Relaxed point defects in CdSnO3 (R-3)

Each is one defect in a periodic cell, named by the atoms that it adds and removes. Nearby atoms may have rearranged, and its site needn't be the most stable one. Unless it was free, the lattice is the bulk crystal's, which may come from another functional.

Sn in place of one O atom (Cd12O35Sn13, charge +1, atomic moments summing to 0.7 μB), loosely relaxed in r2SCAN:
60
Lattice="2.7378 7.9033 -5.0081 8.2134 1.5807 5.0081 8.2134 -1.5807 -5.0081" pbc="T T T"
Cd 10.806 5.825 -8.005
Cd 10.942 2.998 -7.005
O 7.596 3.084 -6.266
O 7.022 6.007 -6.193
O 9.87 1.303 -6.148
O 10.05 4.857 -6.058
O 12.51 6.176 -6.145
Sn 8.215 4.717 -5.188
Sn 13.683 4.736 -5.206
Sn 8.249 1.642 -4.982
Sn 16.405 6.295 -4.887
Sn 5.485 6.268 -4.823
Sn 10.973 6.219 -4.734
O 8.9 3.239 -3.868
O 6.609 4.861 -3.851
O 9.119 6.141 -3.914
O 14.614 6.094 -3.911
O 17.085 7.943 -3.937
O 11.532 8.001 -3.93
O 11.855 1.302 -3.766
O 6.555 1.377 -3.801
O 14.328 3.313 -3.789
O 12.079 4.863 -3.781
O 3.76 5.913 -3.847
O 6.117 7.957 -3.804
O 9.15 0.231 -3.718
Cd 13.563 7.833 -3.059
Cd 8.227 7.977 -3.026
Cd 10.939 3.143 -2.922
Cd 5.508 3.218 -2.874
Sn 7.613 0.406 -2.211
Cd 8.253 4.827 -2.052
Cd 5.004 -0.072 -1.958
Cd 13.716 4.775 -2.017
Cd 10.969 -0.027 -1.898
O 13.044 -0.097 -1.227
O 15.488 1.843 -1.17
O 7.239 6.592 -1.199
O 12.717 6.586 -1.212
O 9.858 7.73 -1.179
O 2.087 -0.101 -1.113
O 4.517 1.86 -1.065
O 10.194 1.885 -1.076
O 4.715 4.649 -1.083
O 10.278 4.622 -1.128
O 12.712 3.067 -1.049
O 7.079 3.302 -1.004
Sn 13.721 1.536 -0.207
Sn 10.96 6.293 -0.218
Sn 2.739 1.548 -0.074
Sn 8.288 1.82 -0.117
Sn 11.071 3.184 0.236
Sn 5.44 3.209 0.282
O 12.081 1.654 1.146
O 9.356 6.504 1.149
O 6.623 1.822 1.206
O 11.697 4.841 1.182
O 9.269 2.952 1.255
Cd 8.191 4.771 1.898
Cd 8.233 1.583 3.046
